Relaxed surfaces of Bi12HfO20 (I23)

Miller indices refer to the conventional cell with roughly a = 10.3 Å. A slab's termination, or an adsorbate's site, needn't be the most stable one. Unless it was free, the lattice is the bulk crystal's, which may come from another functional.

A (110) slab (Bi12HfO20), relaxed in r2SCAN with the first 13 atoms held:
33
Lattice="8.8878 0 0 -2.9626 8.3795 0 0 0 22.309" pbc="T T F"
Bi 2.038 0.828 9.772
Bi 5.984 6.068 9.969
Bi 5.984 2.224 10.12
O -0.788 6.672 10.339
O 3.616 2.343 11.154
O 1.004 4.19 11.154
Hf 2.963 4.19 11.154
O 6.256 4.19 11.154
O 1.865 7.295 11.154
O 6.553 1.481 11.97
Bi 0.102 6.383 12.189
Bi 3.726 7.665 12.34
Bi 0.102 2.197 12.537
Bi 8.342 1.026 7.797
O 1.242 2.258 8.173
O -2.298 7.938 8.52
O 6.888 4.706 8.649
O 3.802 0.517 8.801
Bi 0.074 4.183 9.031
Bi 2.108 7.188 9.025
O 6.726 0.073 9.161
O -0.804 2.317 9.597
O 3.57 5.214 9.643
O 2.452 0.015 12.712
O 3.726 5.104 12.666
O -2.173 6.366 13.148
Bi 3.919 1.464 13.278
Bi 6.074 4.384 13.284
O -0.78 3.757 13.508
O 2.141 8.063 13.66
O 8.25 0.48 13.789
O 1.714 1.923 14.136
Bi -1.814 8.207 14.512

A (110) slab with OH added as an adsorbate (Bi12HHfO21, net moment 1 μB), relaxed in r2SCAN with the first 19 atoms held:
35
Lattice="8.8878 0 0 -2.9626 8.3795 0 0 0 22.309" pbc="T T F"
Bi 8.342 1.026 6.547
O 1.242 2.258 6.923
O -2.298 7.938 7.27
O 6.888 4.706 7.399
O 3.802 0.517 7.551
Bi 0.074 4.183 7.781
Bi 2.108 7.188 7.775
O 6.726 0.073 7.911
O -0.804 2.317 8.347
O 3.57 5.214 8.393
Bi 2.038 0.828 8.522
Bi 5.984 6.068 8.719
Bi 5.984 2.224 8.87
O -0.788 6.672 9.089
O 3.616 2.343 9.904
O 1.004 4.19 9.904
Hf 2.963 4.19 9.904
O 6.256 4.19 9.904
O 1.865 7.295 9.904
O 6.545 1.455 10.765
Bi 0.018 6.353 11.04
Bi 0.011 2.164 11.299
Bi 3.488 7.638 11.31
O 3.763 5.353 11.354
O -0.708 8.374 11.727
O -2.188 6.24 11.85
Bi 6.015 4.283 12.008
O 1.97 2.956 12.19
O -0.836 3.767 12.276
Bi 3.695 1.298 12.629
O 1.962 7.783 12.637
O 8.412 0.68 12.812
H 1.742 3.471 12.974
Bi -1.947 7.856 13.576
O 2.531 0.79 14.258

A (110) slab with OH added as an adsorbate (Bi12HHfO21, net moment 1 μB), relaxed in r2SCAN with the first 19 atoms held:
35
Lattice="8.8878 0 0 -2.9626 8.3795 0 0 0 22.309" pbc="T T F"
Bi 8.342 1.026 6.547
O 1.242 2.258 6.923
O -2.298 7.938 7.27
O 6.888 4.706 7.399
O 3.802 0.517 7.551
Bi 0.074 4.183 7.781
Bi 2.108 7.188 7.775
O 6.726 0.073 7.911
O -0.804 2.317 8.347
O 3.57 5.214 8.393
Bi 2.038 0.828 8.522
Bi 5.984 6.068 8.719
Bi 5.984 2.224 8.87
O -0.788 6.672 9.089
O 3.616 2.343 9.904
O 1.004 4.19 9.904
Hf 2.963 4.19 9.904
O 6.256 4.19 9.904
O 1.865 7.295 9.904
O 6.529 1.443 10.749
Bi 0.052 6.279 11.015
Bi 3.546 7.65 11.288
Bi -0.039 2.088 11.443
O 3.682 5.292 11.412
O -0.608 8.257 11.702
O -2.161 6.215 11.932
Bi 5.997 4.279 12.024
O -0.896 3.682 12.389
O 8.086 0.298 12.548
Bi 3.679 1.297 12.568
O 2.049 7.913 12.625
O 1.396 1.759 13.098
Bi -1.948 8.015 13.462
O 3.242 0.336 14.455
H 0.977 8.05 14.529

A (110) slab with OH added as an adsorbate (Bi12HHfO21, net moment 1 μB), relaxed in r2SCAN with the first 19 atoms held:
35
Lattice="8.8878 0 0 -2.9626 8.3795 0 0 0 22.309" pbc="T T F"
Bi 8.342 1.026 6.547
O 1.242 2.258 6.923
O -2.298 7.938 7.27
O 6.888 4.706 7.399
O 3.802 0.517 7.551
Bi 0.074 4.183 7.781
Bi 2.108 7.188 7.775
O 6.726 0.073 7.911
O -0.804 2.317 8.347
O 3.57 5.214 8.393
Bi 2.038 0.828 8.522
Bi 5.984 6.068 8.719
Bi 5.984 2.224 8.87
O -0.788 6.672 9.089
O 3.616 2.343 9.904
O 1.004 4.19 9.904
Hf 2.963 4.19 9.904
O 6.256 4.19 9.904
O 1.865 7.295 9.904
O 6.452 1.508 10.781
Bi 0.046 6.309 10.992
O 3.854 5.22 11.316
Bi 3.504 7.785 11.334
Bi 0.047 2.348 11.354
O 2.236 0.028 11.672
O 6.591 6.346 11.822
Bi 5.917 4.369 11.99
O 2.01 2.964 12.093
Bi 3.601 1.556 12.198
O -0.827 3.98 12.241
O 1.905 8.149 12.615
O 8.458 0.777 12.872
Bi -1.918 7.884 13.421
O 2.557 1.156 14.172
H 2.068 1.982 14.295

A (110) slab with OH added as an adsorbate (Bi12HHfO21, net moment 1 μB), relaxed in r2SCAN with the first 19 atoms held:
35
Lattice="8.8878 0 0 -2.9626 8.3795 0 0 0 22.309" pbc="T T F"
Bi 8.342 1.026 6.547
O 1.242 2.258 6.923
O -2.298 7.938 7.27
O 6.888 4.706 7.399
O 3.802 0.517 7.551
Bi 0.074 4.183 7.781
Bi 2.108 7.188 7.775
O 6.726 0.073 7.911
O -0.804 2.317 8.347
O 3.57 5.214 8.393
Bi 2.038 0.828 8.522
Bi 5.984 6.068 8.719
Bi 5.984 2.224 8.87
O -0.788 6.672 9.089
O 3.616 2.343 9.904
O 1.004 4.19 9.904
Hf 2.963 4.19 9.904
O 6.256 4.19 9.904
O 1.865 7.295 9.904
O 6.295 1.474 10.811
Bi 0.113 6.413 11.008
O 3.784 5.196 11.359
Bi 3.53 7.743 11.404
O 2.305 0.047 11.521
Bi 0.034 2.342 11.455
O -2.237 6.344 11.729
Bi 3.681 1.534 12.013
Bi 5.913 4.388 12.065
O 1.901 2.666 12.406
O -0.886 3.887 12.457
O 1.89 7.99 12.596
O 8.247 0.565 12.722
Bi -2.145 7.678 13.379
O 5.301 6.139 13.929
H 4.8 6.18 14.749

A (110) slab (Bi12HfO20), relaxed in r2SCAN with the first 19 atoms held:
33
Lattice="8.8878 0 0 -2.9626 8.3795 0 0 0 22.309" pbc="T T F"
Bi 8.342 1.026 6.547
O 1.242 2.258 6.923
O -2.298 7.938 7.27
O 6.888 4.706 7.399
O 3.802 0.517 7.551
Bi 0.074 4.183 7.781
Bi 2.108 7.188 7.775
O 6.726 0.073 7.911
O -0.804 2.317 8.347
O 3.57 5.214 8.393
Bi 2.038 0.828 8.522
Bi 5.984 6.068 8.719
Bi 5.984 2.224 8.87
O -0.788 6.672 9.089
O 3.616 2.343 9.904
O 1.004 4.19 9.904
Hf 2.963 4.19 9.904
O 6.256 4.19 9.904
O 1.865 7.295 9.904
O 6.542 1.494 10.778
Bi 0.111 6.347 10.972
Bi 3.515 7.712 11.415
O 2.339 0.001 11.466
Bi -0.106 2.222 11.458
O 3.658 5.068 11.473
O 6.612 6.38 11.873
Bi 5.954 4.411 12.035
Bi 3.688 1.543 12.104
O -0.878 3.837 12.402
O 1.868 8.112 12.597
O 8.155 0.524 12.748
O 1.672 1.861 13.031
Bi -1.873 8.124 13.293

A (110) slab (Bi12HfO20), relaxed in HSE06+D4 with the first 19 atoms held:
33
Lattice="8.8878 0 0 -2.9626 8.3795 0 0 0 22.309" pbc="T T F"
Bi 8.342 1.026 6.547
O 1.242 2.258 6.923
O -2.298 7.938 7.27
O 6.888 4.706 7.399
O 3.802 0.517 7.551
Bi 0.074 4.183 7.781
Bi 2.108 7.188 7.775
O 6.726 0.073 7.911
O -0.804 2.317 8.347
O 3.57 5.214 8.393
Bi 2.038 0.828 8.522
Bi 5.984 6.068 8.719
Bi 5.984 2.224 8.87
O -0.788 6.672 9.089
O 3.616 2.343 9.904
O 1.004 4.19 9.904
Hf 2.963 4.19 9.904
O 6.256 4.19 9.904
O 1.865 7.295 9.904
O 6.513 1.483 10.751
Bi 0.122 6.356 10.945
O 2.374 0.001 11.433
Bi -0.089 2.242 11.422
Bi 3.516 7.744 11.383
O 3.682 5.043 11.462
O 6.631 6.38 11.85
Bi 5.965 4.423 12.014
Bi 3.701 1.553 12.064
O -0.885 3.82 12.375
O 1.894 8.153 12.567
O 8.175 0.522 12.665
O 1.654 1.878 12.924
Bi -1.866 8.134 13.215

A (110) slab with OH added as an adsorbate (Bi12HHfO21, net moment 1 μB), relaxed in HSE06+D4 with the first 19 atoms held:
35
Lattice="8.8878 0 0 -2.9626 8.3795 0 0 0 22.309" pbc="T T F"
Bi 8.342 1.026 6.547
O 1.242 2.258 6.923
O -2.298 7.938 7.27
O 6.888 4.706 7.399
O 3.802 0.517 7.551
Bi 0.074 4.183 7.781
Bi 2.108 7.188 7.775
O 6.726 0.073 7.911
O -0.804 2.317 8.347
O 3.57 5.214 8.393
Bi 2.038 0.828 8.522
Bi 5.984 6.068 8.719
Bi 5.984 2.224 8.87
O -0.788 6.672 9.089
O 3.616 2.343 9.904
O 1.004 4.19 9.904
Hf 2.963 4.19 9.904
O 6.256 4.19 9.904
O 1.865 7.295 9.904
O 6.578 1.397 10.729
Bi 0.016 6.349 11.004
Bi 0.022 2.17 11.263
O 3.762 5.42 11.341
Bi 3.463 7.64 11.282
O -0.667 8.365 11.684
O -2.158 6.233 11.824
Bi 6.046 4.302 11.993
O 1.995 2.985 12.126
O -0.852 3.723 12.261
Bi 3.709 1.328 12.541
O 2.003 7.836 12.638
O 8.459 0.659 12.734
H 1.79 3.469 12.931
Bi -1.893 7.891 13.518
O 2.532 0.877 14.164

A (110) slab with OH added as an adsorbate (Bi12HHfO21, net moment 1 μB), relaxed in HSE06+D4 with the first 19 atoms held:
35
Lattice="8.8878 0 0 -2.9626 8.3795 0 0 0 22.309" pbc="T T F"
Bi 8.342 1.026 6.547
O 1.242 2.258 6.923
O -2.298 7.938 7.27
O 6.888 4.706 7.399
O 3.802 0.517 7.551
Bi 0.074 4.183 7.781
Bi 2.108 7.188 7.775
O 6.726 0.073 7.911
O -0.804 2.317 8.347
O 3.57 5.214 8.393
Bi 2.038 0.828 8.522
Bi 5.984 6.068 8.719
Bi 5.984 2.224 8.87
O -0.788 6.672 9.089
O 3.616 2.343 9.904
O 1.004 4.19 9.904
Hf 2.963 4.19 9.904
O 6.256 4.19 9.904
O 1.865 7.295 9.904
O 6.525 1.412 10.714
Bi 0.056 6.274 10.985
Bi 3.527 7.645 11.262
Bi -0.052 2.075 11.374
O 3.678 5.34 11.387
O -0.576 8.242 11.661
O -2.118 6.192 11.918
Bi 6.02 4.279 12.007
O 8.121 0.249 12.425
O -0.918 3.621 12.362
Bi 3.684 1.3 12.508
O 2.078 7.954 12.611
O 1.394 1.751 12.988
Bi -1.934 8.025 13.384
O 3.235 0.363 14.391
H 0.973 8.085 14.476
